Relaxed crystal structures

PdZrF6 (R-3), relaxed in r2SCAN:
{"group": "R-3", "cell": {"a": 5.378, "c": 14.746}, "sites": [["Pd", "3a", 0, 0, 0], ["Zr", "3b", 0, 0, 0.5], ["F", "18f", 0.0121, 0.3806, 0.2461]]}

PdF3 (R-3), relaxed in r2SCAN:
{"group": "R-3", "cell": {"a": 5.016, "c": 14.143}, "sites": [["Pd", "3a", 0, 0, 0], ["Pd", "3b", 0, 0, 0.5], ["F", "18f", 0.9796, 0.3313, 0.2535]]}

NaPdF6 (R-3), relaxed in r2SCAN:
{"group": "R-3", "cell": {"a": 5.121, "c": 14.395}, "sites": [["Pd", "3a", 0, 0, 0], ["Na", "3b", 0, 0, 0.5], ["F", "18f", 0.9551, 0.3139, 0.2577]]}

BePdF6 (R-3), relaxed in r2SCAN:
{"group": "R-3", "cell": {"a": 4.69, "c": 12.61}, "sites": [["Pd", "3a", 0, 0, 0], ["Be", "3b", 0, 0, 0.5], ["F", "18f", 0.0184, 0.37, 0.2456]]}

BePdF6 (C2), relaxed in r2SCAN:
{"group": "C2", "cell": {"a": 8.069, "b": 6.581, "c": 5.338, "beta": 129.5}, "sites": [["Pd", "2a", 0, 0, 0], ["Be", "2b", 0, 0.3421, 0.5], ["F", "4c", 0.307, -0.001, 0.3423], ["F", "4c", 0.0264, 0.2183, 0.766], ["F", "4c", 0.0227, 0.802, 0.7795]]}

BePdF6 (P1), relaxed in r2SCAN:
{"group": "P1", "cell": {"a": 4.88, "b": 4.797, "c": 4.871, "alpha": 102.01, "beta": 119.53, "gamma": 99.84}, "sites": [["Be", "1a", 0, 0, 0], ["Pd", "1a", 0.7898, 0.3655, 0.4617], ["F", "1a", 0.1945, 0.6045, 0.5727], ["F", "1a", 0.3482, 0.1025, 0.3286], ["F", "1a", 0.5773, 0.5907, 0.2111], ["F", "1a", 0.7409, 0.101, 0.069], ["F", "1a", 0.8538, 0.6416, 0.8547], ["F", "1a", 1.012, 0.1207, 0.7349]]}

CdPdF6 (R-3), relaxed in r2SCAN:
{"group": "R-3", "cell": {"a": 5.089, "c": 14.463}, "sites": [["Pd", "3a", 0, 0, 0], ["Cd", "3b", 0, 0, 0.5], ["F", "18f", 0.9658, 0.3211, 0.2558]]}

PdF4 (I4/mmm), relaxed in r2SCAN:
{"group": "I4/mmm", "cell": {"a": 3.96, "c": 8.011}, "sites": [["Pd", "2a", 0, 0, 0], ["F", "4c", 0, 0.5, 0], ["F", "4e", 0, 0, 0.2327]]}
